Relaxed surfaces of Sr3Au2Zn3 (Cmcm)

Miller indices refer to the conventional cell with roughly a = 4.6 Å, b = 11.5 Å, c = 16.6 Å. A slab's termination, or an adsorbate's site, needn't be the most stable one. Unless it was free, the lattice is the bulk crystal's, which may come from another functional.

A (130) slab (16 Au, 24 Sr and 24 Zn atoms), relaxed in r2SCAN+rVV10:
64
Lattice="8.7862 0 0 0 16.4171 0 0 0 26.286" pbc="T T F"
Zn 1.361 12.313 8.002
Sr 4.666 12.313 7.969
Zn 4.808 9.178 8.245
Zn 4.808 15.448 8.245
Sr 8.123 9.665 8.524
Sr 8.123 14.961 8.524
Au 2.517 10.148 8.901
Au 2.517 14.478 8.901
Sr 2.702 1.443 9.062
Au 8.354 1.832 9.06
Au 8.354 6.376 9.06
Sr 2.702 6.765 9.062
Sr 6.126 4.104 9.303
Zn 6.009 0.854 9.419
Zn 6.009 7.354 9.419
Zn 0.674 4.104 9.624
Zn 6.998 12.313 10.522
Zn 1.408 9.042 10.978
Zn 1.408 15.584 10.978
Sr 1.434 12.313 11.097
Au 4.892 1.957 11.498
Au 4.892 6.252 11.498
Sr 4.722 9.732 11.478
Sr 4.722 14.894 11.478
Au 7.93 10.132 11.749
Au 7.93 14.493 11.749
Sr 8.111 1.464 12.033
Sr 8.111 6.745 12.033
Zn 2.628 0.909 12.339
Sr 2.646 4.104 12.346
Zn 2.628 7.299 12.339
Zn 5.924 4.104 12.606
Zn 3.587 12.313 13.68
Zn 6.882 9.118 13.947
Sr 6.865 12.313 13.94
Zn 6.882 15.508 13.947
Sr 1.4 9.672 14.253
Sr 1.4 14.954 14.253
Au 1.581 1.924 14.537
Au 1.581 6.285 14.537
Sr 4.788 1.523 14.808
Sr 4.788 6.685 14.808
Au 4.618 10.166 14.788
Au 4.618 14.46 14.788
Sr 8.077 4.104 15.189
Zn 8.102 0.833 15.308
Zn 8.102 7.375 15.308
Zn 2.512 4.104 15.764
Zn 0.05 12.313 16.662
Zn 3.501 9.063 16.867
Zn 3.501 15.563 16.867
Sr 3.385 12.313 16.983
Sr 6.808 9.652 17.224
Au 1.156 10.041 17.226
Au 1.156 14.585 17.226
Sr 6.808 14.974 17.224
Au 6.994 1.939 17.385
Au 6.994 6.269 17.385
Sr 1.388 1.456 17.762
Sr 1.388 6.752 17.762
Zn 4.703 0.97 18.041
Zn 4.703 7.239 18.041
Sr 4.844 4.104 18.317
Zn 8.149 4.104 18.284

A (001) slab (4 Au, 6 Sr and 6 Zn atoms), relaxed in r2SCAN+rVV10 with the first 5 atoms held:
16
Lattice="4.4427 0 0 2.2213 5.726 0 0 0 29.6074" pbc="T T F"
Zn 4.443 0.948 12.657
Sr 4.443 4.215 13.329
Au 2.221 1.867 13.699
Sr 4.443 0.972 15.909
Zn 2.221 3.359 15.909
Sr 2.221 4.711 7.608
Zn 4.443 2.223 7.966
Au 4.443 4.011 9.815
Sr 2.221 1.597 10.331
Zn 2.221 4.89 10.866
Au 2.221 1.855 18.148
Sr 4.443 4.286 18.255
Zn 4.443 1.028 19.343
Zn 2.221 4.328 20.7
Au 4.443 3.133 21.11
Sr 2.221 0.93 21.654

A (114) slab (16 Au, 24 Sr and 24 Zn atoms), relaxed in r2SCAN+rVV10:
64
Lattice="6.1418 0 0 0.2854 23.324 0 0 0 25.8396" pbc="T T F"
Zn 3.452 8.402 7.758
Sr 4.036 11.617 7.943
Sr 1.924 3.126 8.217
Au 0.341 0.348 8.268
Zn 4.045 15.137 8.289
Zn 2.456 19.44 8.286
Au 2.036 6.402 8.42
Sr 5.502 18.19 8.52
Sr 3.75 22.523 8.604
Sr 0.968 14.198 8.733
Zn 0.714 21.168 8.861
Au 1.023 11.003 9.007
Zn 5.034 2.287 9.212
Zn 5.543 9.013 9.214
Au 2.527 17.023 9.154
Sr 5.109 5.742 9.299
Zn 2.034 5.269 10.688
Sr 2.381 8.643 10.73
Au 5.163 20.657 10.822
Zn 2.408 12.193 10.858
Zn 0.761 16.48 10.971
Au 0.363 3.362 11.105
Sr 0.375 0.096 11.292
Sr 3.887 15.208 11.541
Sr 2.185 19.495 11.497
Au 5.512 7.997 11.722
Sr 5.485 11.244 11.713
Zn 5.225 18.209 11.789
Au 0.891 14.072 12.013
Zn 3.793 22.55 12.079
Sr 3.506 2.714 12.218
Zn 3.856 5.993 12.306
Zn 0.393 2.407 13.533
Sr 0.744 5.686 13.622
Zn 0.742 9.174 13.76
Au 3.644 17.653 13.827
Au 4.88 0.403 14.118
Zn 5.451 13.515 14.05
Sr 5.192 20.48 14.127
Sr 2.35 12.23 14.342
Sr 0.648 16.516 14.299
Sr 3.875 8.304 14.548
Au 3.887 5.038 14.735
Zn 3.774 15.244 14.869
Au 5.514 11.068 15.017
Zn 2.127 19.531 14.981
Sr 2.154 23.081 15.11
Zn 2.215 3.131 15.152
Sr 5.282 2.659 16.54
Zn 5.358 6.113 16.628
Zn 5.134 22.711 16.626
Au 2.008 14.702 16.686
Au 3.512 20.721 16.833
Zn 3.821 10.556 16.979
Sr 3.567 17.527 17.106
Sr 0.785 9.201 17.236
Sr 5.175 13.534 17.32
Au 2.214 1.999 17.419
Sr 2.325 5.274 17.623
Au 3.909 8.052 17.571
Zn 2.079 12.284 17.553
Zn 0.49 16.588 17.55
Sr 0.499 20.108 17.897
Zn 0.797 -0.002 18.081

A (021) slab (8 Au, 12 Sr and 12 Zn atoms), relaxed in r2SCAN+rVV10:
32
Lattice="4.4427 0 0 2.2213 17.387 0 0 0 24.664" pbc="T T F"
Sr 2.221 12.107 7.783
Sr 4.443 3.919 7.855
Zn 2.221 6.634 7.984
Zn 2.221 1.612 8.214
Au 2.221 9.058 8.795
Sr 4.443 15.808 8.975
Zn 4.443 10.309 9.124
Au 4.443 0.862 9.285
Au 2.221 4.892 9.936
Zn 4.443 12.685 10.022
Sr 4.443 7.331 10.244
Au 2.221 13.99 10.485
Zn 4.443 4.21 11.124
Zn 2.221 16.504 11.29
Sr 2.221 1.844 11.432
Sr 2.221 10.64 11.737
Sr 4.443 14.29 12.927
Sr 2.221 5.699 13.232
Zn 4.443 8.426 13.374
Zn 4.443 3.333 13.54
Au 4.443 10.94 14.179
Sr 4.443 0.212 14.42
Zn 2.221 12.245 14.642
Au 2.221 2.651 14.728
Au 4.443 6.681 15.379
Zn 2.221 14.621 15.54
Sr 2.221 9.122 15.689
Au 4.443 15.872 15.869
Zn 2.221 5.931 16.45
Zn 2.221 0.909 16.68
Sr 4.443 3.624 16.809
Sr 4.443 12.823 16.881

A (010) slab (8 Au, 12 Sr and 12 Zn atoms), relaxed in r2SCAN+rVV10:
32
Lattice="4.4427 0 0 0 16.4171 0 0 0 24.9559" pbc="T T F"
Sr 0 12.313 7.707
Zn 0 9.022 7.905
Zn 0 15.604 7.905
Sr 2.221 1.557 8.265
Sr 2.221 6.651 8.265
Au 2.221 10.094 8.683
Au 2.221 14.531 8.683
Zn 0 4.104 9.096
Zn 2.221 12.313 10.145
Au 0 1.868 10.533
Au 0 6.341 10.533
Sr 0 9.775 11.048
Sr 0 14.851 11.048
Sr 2.221 4.104 11.449
Zn 2.221 0.828 11.488
Zn 2.221 7.381 11.488
Zn 2.221 9.036 13.468
Sr 2.221 12.313 13.507
Zn 2.221 15.589 13.468
Sr 0 1.566 13.908
Sr 0 6.642 13.908
Au 0 10.076 14.422
Au 0 14.549 14.422
Zn 2.221 4.104 14.811
Zn 0 12.313 15.86
Au 2.221 1.886 16.273
Au 2.221 6.323 16.273
Sr 2.221 9.766 16.691
Sr 2.221 14.86 16.691
Zn 0 0.813 17.051
Zn 0 7.396 17.051
Sr 0 4.104 17.249

A (113) slab (16 Au, 24 Sr and 24 Zn atoms), relaxed in r2SCAN+rVV10 with the first 24 atoms held:
64
Lattice="6.1418 0 0 -1.3214 20.5893 0 0 0 28.8528" pbc="T T F"
Zn 5.135 4.302 11.966
Zn 2.328 14.38 12.252
Zn -0.884 20.522 12.349
Sr 3.93 17.5 12.404
Sr 2.323 10.886 12.593
Zn 2.044 7.618 12.972
Sr -0.701 13.651 13.214
Au 0.937 16.467 13.155
Au 0.384 5.738 13.729
Au -0.67 10.444 13.79
Sr 0.415 2.531 14.305
Au 3.598 20.304 14.365
Zn 3.812 8.564 14.548
Sr 3.534 5.296 14.927
Sr 0.605 19.271 15.116
Zn -0.723 16.249 15.17
Zn 3.528 1.802 15.268
Zn 0.721 11.88 15.554
Sr 2.323 15 15.707
Zn 3.651 18.022 15.652
Sr 0.716 8.386 15.895
Zn 0.438 5.119 16.275
Sr 3.834 11.151 16.517
Au -0.67 13.968 16.457
Sr 3.616 7.49 7.702
Au 1.973 4.823 8.026
Sr 5.101 3.711 8.536
Sr 0.685 10.409 8.489
Zn 3.763 0.635 8.64
Zn 0.565 6.897 8.717
Zn 2.051 2.436 8.984
Sr -0.652 20.033 9.099
Zn 3.984 16.981 9.215
Sr 3.926 13.404 9.41
Zn 3.738 10.109 9.591
Au 2.493 18.965 9.846
Sr 0.91 16.096 9.853
Au 2.054 8.282 10.422
Au 0.916 12.965 10.514
Au 0.371 2.218 11.018
Sr 2.022 5.022 11.052
Zn 5.382 11.08 11.244
Sr 5.153 7.802 11.625
Sr 3.536 1.176 11.827
Zn 0.815 18.706 11.8
Au 4.858 3.245 17.071
Au 3.898 7.899 17.114
Au 1.986 17.759 17.629
Sr 1.786 2.722 17.817
Zn 2.234 6.057 17.827
Sr 4.856 0.075 17.873
Sr -1.02 16.722 18.385
Zn 3.793 13.706 18.538
Zn 0.515 19.689 18.52
Zn 5.362 9.242 18.841
Zn 2.025 15.501 18.859
Sr 0.749 12.414 19.002
Sr 5.374 5.75 19.226
Au 3.885 11.298 19.509
Zn 4.305 2.828 19.831
Sr 2.358 8.497 19.915
Au 2.373 4.843 20.048
Au 2.466 1.005 20.062
Zn 0.682 2.863 20.698

A (135) slab (20 Au, 30 Sr and 30 Zn atoms), relaxed in r2SCAN+rVV10:
80
Lattice="8.7862 0 0 -0.7242 21.8882 0 0 0 25.8763" pbc="T T F"
Sr 8.15 1.184 7.916
Au 2.581 5.777 7.981
Zn 1.653 8.149 8.337
Sr 4.872 7.969 8.469
Sr 2.544 11.407 8.48
Zn 2.535 1.253 8.571
Zn 1.418 3.547 8.593
Sr 7.385 18.546 8.551
Zn 7.907 12.743 8.682
Zn 4.635 13.883 8.663
Au 5.718 11.372 8.755
Sr 1.123 15.254 8.838
Au 6.793 15.266 9.065
Zn 1.82 18.595 9.218
Sr 4.643 3.761 9.445
Au 0.713 20.92 9.351
Au 7.889 3.781 9.898
Sr 3.931 21.079 10.038
Zn 6.886 6.176 10.476
Sr 8.061 9.578 10.476
Zn 7.19 21.181 10.482
Au 2.509 9.047 10.628
Sr 1.31 5.979 10.706
Sr 4.199 16.711 10.682
Zn 6.757 1.554 10.755
Zn 4.808 10.222 10.822
Zn 0.674 12.511 10.799
Au 3.053 13.693 10.851
Zn 7.468 16.635 11.122
Sr 6.241 13.23 11.337
Au 6.245 18.996 11.505
Sr 1.284 1.733 11.569
Au 4.502 1.825 12.087
Sr 0.654 19.142 12.209
Zn 3.487 4.216 12.623
Au 7.819 7.173 12.74
Sr 4.625 7.505 12.738
Zn 3.952 19.24 12.763
Sr 6.705 3.999 12.917
Zn 1.289 8.514 12.859
Zn 6.174 10.368 13.017
Sr 0.759 14.883 12.959
Sr 2.838 11.377 13.138
Au -0.356 11.709 13.136
Zn 2.787 21.53 13.113
Zn 3.977 14.666 13.253
Sr 6.085 21.628 13.668
Au 2.961 17.057 13.79
Sr 6.18 17.149 14.308
Au 0.494 21.775 14.371
Sr 1.222 5.652 14.539
Zn -0.004 2.247 14.754
Au 4.41 5.189 15.025
Zn 6.79 6.371 15.077
Zn 2.656 8.66 15.054
Zn 0.707 17.328 15.121
Sr 3.265 2.171 15.195
Au 4.955 9.835 15.249
Sr 6.154 12.903 15.17
Sr 8.188 9.304 15.4
Zn 0.578 12.706 15.4
Zn -0.45 19.59 15.395
Sr 2.808 19.691 15.839
Au -0.425 15.101 15.978
Sr 2.821 15.121 16.432
Au 6.026 19.851 16.526
Zn 5.643 0.287 16.658
Au 0.671 3.616 16.812
Sr 6.341 3.628 17.038
Au 1.746 7.51 17.121
Zn 2.829 4.999 17.214
Zn 8.343 6.14 17.194
Sr 0.078 0.336 17.325
Zn 6.046 15.335 17.283
Zn 4.929 17.629 17.306
Sr 4.919 7.475 17.396
Sr 2.592 10.913 17.407
Zn 5.81 10.733 17.539
Au 4.883 13.105 17.895
Sr 8.099 17.698 17.961

A (133) slab (20 Au, 30 Sr and 30 Zn atoms), relaxed in r2SCAN+rVV10:
80
Lattice="8.7862 0 0 1.3227 18.5733 0 0 0 28.1725" pbc="T T F"
Sr 0.645 3.07 7.72
Au 2.84 5.44 8.235
Zn 3.974 3.175 8.289
Sr 6.034 5.843 8.547
Sr 4.477 18.519 8.79
Zn 8.207 8.384 8.879
Zn 7.959 17.166 8.921
Au 0.03 0.021 8.985
Zn 0.516 6.144 8.994
Zn 2.469 16.046 9.193
Sr 5.845 14.691 9.308
Sr 2.732 8.63 9.371
Au 9.04 14.775 9.59
Au 5.921 8.938 9.917
Zn 4.894 11.338 9.961
Sr 8.178 11.408 10.043
Sr 6.271 1.8 10.207
Au 8.304 4.227 10.468
Zn 0.728 1.828 10.676
Sr 2.738 4.443 11.13
Au 6.38 17.486 11.11
Zn 4.814 6.983 11.293
Zn 4.008 16.318 11.32
Zn 6.011 4.752 11.652
Sr 2.621 13.36 11.655
Sr 9.58 17.151 11.67
Au 5.853 12.858 11.87
Zn 8.122 14.131 11.868
Sr 8.081 7.36 11.955
Zn 1.545 10.095 12.327
Au 2.509 7.591 12.421
Sr 4.753 9.888 12.722
Sr 2.762 0.529 12.894
Au 4.946 2.879 13.11
Zn 5.975 0.44 13.166
Sr 8.156 3.098 13.635
Au 2.98 16.117 13.784
Zn 1.436 5.659 13.881
Sr 6.171 15.749 13.852
Zn 9.501 14.794 13.961
Zn 4.701 12.875 14.211
Zn 2.658 3.436 14.291
Sr 8.032 11.92 14.32
Au 2.436 11.551 14.388
Sr 4.724 5.997 14.538
Zn 6.905 8.655 15.006
Au 7.934 6.216 15.063
Sr 1.332 8.566 15.279
Sr 9.45 17.78 15.451
Au 1.585 1.504 15.751
Zn 3.872 17.573 15.845
Sr 4.799 1.735 16.217
Zn 6.08 13.537 16.304
Au 8.35 14.811 16.302
Zn 6.869 4.343 16.52
Sr 4.622 10.518 16.503
Sr 2.795 14.308 16.517
Zn 8.066 2.112 16.88
Zn 1.409 11.35 16.853
Sr 1.356 4.652 17.042
Au 7.822 10.183 17.063
Zn 3.366 7.267 17.497
Au 4.576 4.868 17.704
Sr 6.609 7.295 17.965
Sr 6.024 16.26 18.13
Zn 9.309 16.33 18.212
Au 6.959 0.157 18.255
Au 5.163 12.893 18.583
Sr 1.362 0.465 18.802
Sr 8.358 12.977 18.865
Zn 2.948 11.623 18.979
Zn 3.578 2.951 19.178
Au 4.064 9.074 19.188
Zn 4.673 0.711 19.293
Zn 6.243 10.502 19.251
Sr 0.94 9.149 19.382
Sr 6.846 3.252 19.626
Au 1.254 3.655 19.938
Zn 8.906 5.92 19.884
Sr 3.449 6.025 20.453

A (115) slab (20 Au, 30 Sr and 30 Zn atoms), relaxed in r2SCAN+rVV10:
80
Lattice="6.1418 0 0 1.8922 26.4274 0 0 0 28.0423" pbc="T T F"
Sr 5.574 16.891 8.135
Zn 2.496 0.161 8.161
Zn 5.878 20.18 8.394
Sr 7.423 25.339 8.363
Zn 0.853 4.332 8.508
Au 7.539 22.138 8.511
Sr 3.889 3.094 8.639
Au 5.19 8.534 8.92
Au 0.847 1.833 9.107
Sr 2.166 7.348 9.131
Sr 6.761 11.333 9.14
Zn 2.451 16.373 9.222
Zn 5.263 5.982 9.262
Au 6.883 14.514 9.728
Sr 2.723 19.629 9.738
Zn 3.739 10.341 10.08
Zn 2.651 23.228 10.465
Sr 3.835 13.722 10.647
Au 5.79 18.957 10.716
Zn 5.245 1.058 10.834
Zn 4.145 16.942 11.02
Sr 5.698 22.233 10.963
Au 3.574 5.24 11.171
Sr 4.122 26.214 11.312
Au 7.27 25.021 11.629
Sr 0.59 4.011 11.728
Zn 3.616 2.695 11.878
Sr 5.234 7.938 11.903
Zn 6.888 13.138 11.898
Au 5.223 11.182 12.085
Sr 7.175 16.459 12.311
Zn 2.209 6.983 12.62
Zn 7.173 19.947 12.782
Sr 2.209 10.447 13.135
Au 4.158 15.713 13.347
Zn 5.669 24.238 13.518
Zn 2.512 13.665 13.648
Sr 4.146 18.958 13.587
Sr 2.578 22.907 13.819
Au 2.029 1.949 13.856
Sr 5.17 0.736 14.224
Au 5.719 21.694 14.186
Zn 5.236 9.978 14.394
Sr 3.602 4.684 14.455
Zn 3.972 25.832 14.524
Au 3.591 7.93 14.695
Sr 5.539 13.196 14.908
Zn 0.576 3.696 15.26
Zn 5.539 16.66 15.422
Sr 0.573 7.184 15.731
Au 2.526 12.461 15.958
Zn 0.861 10.505 16.144
Sr 2.514 15.705 16.139
Zn 4.133 20.948 16.164
Sr 7.159 19.632 16.314
Au 2.371 25.049 16.413
Sr 5.519 23.857 16.73
Au 4.174 18.403 16.871
Zn 3.603 6.701 17.022
Sr 2.051 1.41 17.08
Zn 2.504 22.585 17.208
Au 1.958 4.686 17.326
Sr 3.914 9.92 17.395
Zn 5.098 0.415 17.577
Zn 4.009 13.302 17.962
Sr 5.026 4.013 18.304
Au 0.865 9.129 18.314
Zn 5.298 7.27 18.82
Zn 2.486 17.661 18.78
Sr 0.987 12.31 18.902
Sr 5.582 16.295 18.911
Au 6.902 21.809 18.935
Au 2.559 15.109 19.123
Sr 3.86 20.549 19.403
Au 0.209 1.505 19.531
Zn 6.895 19.311 19.534
Zn 1.871 3.462 19.648
Sr 2.218 24.731 19.679
Sr 2.175 6.752 19.907
Zn 5.253 23.482 19.881

A (031) slab (24 Au, 36 Sr and 36 Zn atoms), relaxed in r2SCAN+rVV10 with the first 38 atoms held:
96
Lattice="4.4427 0 0 0 50.5651 0 0 0 28.0398" pbc="T T F"
Au 0 5.313 11.772
Sr 2.221 7.668 12.144
Sr 2.221 44.021 12.119
Sr 2.221 16.104 12.178
Sr 2.221 30.316 12.203
Au 0 18.459 12.549
Au 2.221 26.905 12.63
Zn 2.221 49.922 12.644
Sr 0 2.064 12.893
Zn 2.221 4.506 12.903
Zn 2.221 12.931 12.891
Zn 0 28.128 13.289
Zn 0 36.553 13.277
Sr 2.221 38.995 13.287
Zn 0 41.702 13.537
Au 0 14.154 13.55
Au 2.221 22.6 13.631
Sr 0 10.743 13.978
Sr 0 24.955 14.003
Sr 0 33.391 14.037
Sr 0 47.603 14.062
Au 2.221 35.746 14.408
Zn 0 16.644 14.503
Au 0 44.192 14.489
Sr 2.221 19.351 14.752
Zn 0 21.793 14.763
Zn 0 30.218 14.75
Zn 2.221 3.275 15.136
Sr 0 5.717 15.146
Zn 2.221 45.416 15.149
Zn 2.221 8.424 15.396
Au 2.221 31.441 15.409
Au 0 39.888 15.49
Sr 2.221 28.031 15.837
Sr 2.221 0.113 15.896
Sr 2.221 14.325 15.921
Sr 2.221 42.243 15.862
Au 0 2.468 16.268
Zn 2.221 35.249 7.806
Sr 0 37.621 7.752
Zn 2.221 40.401 8.07
Sr 2.221 32.022 8.375
Sr 2.221 46.001 8.546
Au 0 34.399 8.824
Au 2.221 42.778 9.079
Zn 2.221 28.872 9.303
Sr 2.221 4.433 9.624
Zn 0 44.006 9.555
Zn 0 2.073 9.67
Au 0 30.096 9.827
Zn 0 7.179 9.896
Au 2.221 38.507 9.883
Sr 0 49.434 10.232
Sr 0 26.685 10.313
Sr 0 40.899 10.357
Sr 0 12.779 10.495
Au 2.221 1.24 10.706
Zn 0 32.587 10.758
Au 0 9.559 10.898
Zn 0 46.246 10.879
Zn 0 37.732 11.029
Sr 2.221 35.287 11.052
Zn 2.221 10.772 11.433
Zn 2.221 19.322 11.526
Sr 0 21.754 11.475
Au 2.221 47.489 11.53
Zn 2.221 24.418 11.706
Zn 2.221 33.928 16.334
Au 2.221 10.857 16.51
Zn 2.221 39.024 16.514
Sr 0 36.592 16.564
Zn 2.221 47.574 16.606
Zn 0 20.614 17.011
Sr 2.221 23.059 16.987
Au 0 48.787 17.142
Zn 0 12.101 17.16
Au 2.221 6.541 17.333
Zn 0 25.759 17.282
Sr 0 45.567 17.545
Sr 0 17.447 17.682
Sr 0 31.661 17.726
Sr 0 8.912 17.808
Zn 0 0.602 18.144
Au 2.221 19.839 18.157
Au 0 28.25 18.212
Sr 2.221 3.348 18.416
Zn 0 5.708 18.37
Zn 0 14.34 18.485
Zn 2.221 29.474 18.736
Au 2.221 15.569 18.961
Au 0 23.947 19.216
Sr 2.221 12.345 19.494
Sr 2.221 26.324 19.665
Zn 2.221 17.945 19.969
Zn 2.221 23.097 20.234
Sr 0 20.725 20.288

A (061) slab (24 Au, 36 Sr and 36 Zn atoms), relaxed in r2SCAN+rVV10 with the first 40 atoms held:
96
Lattice="4.4427 0 0 2.2213 49.5829 0 0 0 28.487" pbc="T T F"
Sr 2.221 13.004 11.891
Zn 2.221 9.771 12.243
Au 2.221 35.603 12.17
Zn 2.221 21.319 12.329
Zn 4.443 29.587 12.366
Au 4.443 15.302 12.525
Zn 4.443 41.135 12.452
Sr 4.443 37.902 12.804
Sr 2.221 32.248 12.919
Au 4.443 10.912 13.035
Sr 4.443 7.475 13.077
Zn 4.443 34.674 13.203
Zn 4.443 49.507 13.388
Sr 2.221 27.123 13.515
Au 2.221 23.686 13.556
Sr 4.443 2.35 13.672
Sr 4.443 46.28 13.787
Au 2.221 19.296 14.066
Zn 4.443 43.047 14.139
Zn 2.221 5.011 14.225
Zn 4.443 13.28 14.262
Zn 4.443 24.827 14.348
Au 2.221 48.578 14.421
Sr 4.443 21.594 14.7
Sr 2.221 15.941 14.815
Au 2.221 44.188 14.931
Sr 2.221 40.751 14.972
Zn 4.443 18.367 15.099
Zn 4.443 33.2 15.284
Sr 2.221 10.816 15.41
Au 2.221 7.379 15.452
Sr 2.221 35.626 15.568
Sr 4.443 29.972 15.683
Au 2.221 2.989 15.962
Zn 4.443 26.739 16.035
Zn 4.443 38.287 16.121
Zn 4.443 8.52 16.244
Zn 2.221 46.555 16.158
Au 2.221 32.271 16.317
Sr 4.443 5.287 16.596
Zn 2.221 48.832 7.803
Sr 2.221 1.613 8.024
Sr 2.221 45.56 7.997
Zn 2.221 42.331 8.591
Zn 4.443 4.346 8.654
Au 4.443 47.871 8.717
Au 4.443 43.487 9.244
Sr 4.443 40.046 9.326
Zn 2.221 32.585 9.706
Sr 4.443 9.867 9.848
Au 4.443 6.598 9.92
Sr 2.221 29.303 9.931
Sr 4.443 34.993 9.929
Au 4.443 2.254 10.237
Zn 4.443 45.857 10.435
Zn 2.221 26.057 10.467
Zn 2.221 37.627 10.462
Zn 2.221 7.757 10.556
Au 4.443 31.615 10.626
Sr 2.221 4.577 10.977
Sr 2.221 48.505 11.032
Au 4.443 27.215 11.139
Sr 4.443 23.76 11.232
Zn 2.221 1.354 11.288
Zn 2.221 16.277 11.606
Au 2.221 40.003 11.627
Sr 2.221 43.446 11.635
Sr 4.443 18.696 11.831
Sr 4.443 49.178 16.656
Zn 4.443 2.014 16.881
Sr 2.221 24.428 16.852
Au 2.221 27.871 16.86
Zn 4.443 16.937 17.198
Au 4.443 40.659 17.348
Sr 4.443 44.114 17.255
Sr 4.443 13.714 17.51
Sr 2.221 19.369 17.455
Zn 4.443 10.534 17.931
Au 4.443 36.259 17.861
Zn 2.221 30.247 18.025
Zn 2.221 41.817 18.02
Zn 4.443 22.017 18.052
Au 2.221 16.037 18.25
Sr 2.221 8.424 18.639
Au 2.221 11.693 18.567
Sr 4.443 32.881 18.558
Sr 2.221 38.571 18.556
Zn 2.221 35.289 18.781
Au 4.443 24.387 19.243
Sr 4.443 27.828 19.161
Zn 2.221 13.945 19.833
Au 4.443 20.003 19.77
Zn 2.221 25.543 19.896
Sr 4.443 16.678 20.463
Sr 2.221 22.314 20.49
Zn 2.221 19.042 20.684

A (112) slab (12 Au, 18 Sr and 18 Zn atoms), relaxed in r2SCAN+rVV10:
48
Lattice="6.1418 0 0 -2.9282 18.3886 0 0 0 27.1212" pbc="T T F"
Sr 3.619 9.255 7.714
Sr 0.706 12.322 7.981
Au 1.981 6.699 8.494
Zn 0.572 8.873 8.804
Zn 3.777 12.165 9.128
Sr 5.129 5.694 9.21
Au 1.058 15.04 9.751
Zn 3.802 2.706 9.854
Zn 2.071 4.524 9.877
Au 2.043 10.551 10.22
Sr 0.693 1.606 10.554
Zn -0.709 13.375 10.555
Zn 2.229 16.996 10.924
Sr 2.056 7.438 11.431
Au 3.804 0.722 11.457
Sr -0.979 10.264 11.515
Au 0.419 4.667 11.932
Sr 2.342 13.441 11.945
Sr -0.796 16.304 11.958
Zn -0.963 6.851 12.521
Zn 2.055 10.335 12.843
Sr 3.58 3.774 12.908
Au -0.693 13.26 13.173
Zn 2.146 0.785 13.456
Zn 0.497 2.677 13.665
Au 0.408 8.59 13.948
Sr 2.276 18.076 14.213
Zn 3.801 11.516 14.279
Zn 0.677 14.999 14.601
Sr 0.51 5.546 15.163
Sr 3.515 8.409 15.176
Au -0.704 17.183 15.189
Sr 0.693 11.586 15.606
Au 4.98 2.739 15.664
Sr 3.8 14.412 15.69
Zn 3.627 4.854 16.198
Sr 1.95 1.856 16.568
Zn 0.424 8.476 16.566
Au 3.814 11.299 16.901
Zn -2.357 17.327 17.244
Zn 4.983 0.756 17.267
Au 4.798 6.81 17.37
Sr 0.727 16.156 17.911
Zn 2.079 9.685 17.993
Zn -0.857 12.977 18.317
Au -2.266 15.151 18.628
Sr -0.992 9.528 19.141
Sr 2.237 12.595 19.407
